Relaxed structures: Ni7Au2

In Ni7Au2, every Au atom was replaced by Pd or Pt. Each began in the structure of Ni7Au2, and the atoms and the lattice relaxed within its symmetry.

Ni7Au2 (P-31m), spin-polarized, relaxed in GAM (VASP):
{"group": "P-31m", "cell": {"a": 4.601, "c": 6.371}, "sites": [["Au", "2c", "1/3", "2/3", 0], ["Ni", "1a", 0, 0, 0], ["Ni", "6k", 0, 0.3264, 0.3458]]}

Ni7Pd2 (P-31m), spin-polarized, relaxed in GAM (VASP):
{"group": "P-31m", "cell": {"a": 4.51, "c": 6.295}, "sites": [["Ni", "1a", 0, 0, 0], ["Ni", "6k", 0, 0.3285, 0.342], ["Pd", "2c", "1/3", "2/3", 0]]}

Ni7Pt2 (P-31m), spin-polarized, relaxed in GAM (VASP):
{"group": "P-31m", "cell": {"a": 4.518, "c": 6.282}, "sites": [["Ni", "1a", 0, 0, 0], ["Ni", "6k", 0, 0.3292, 0.341], ["Pt", "2c", "1/3", "2/3", 0]]}
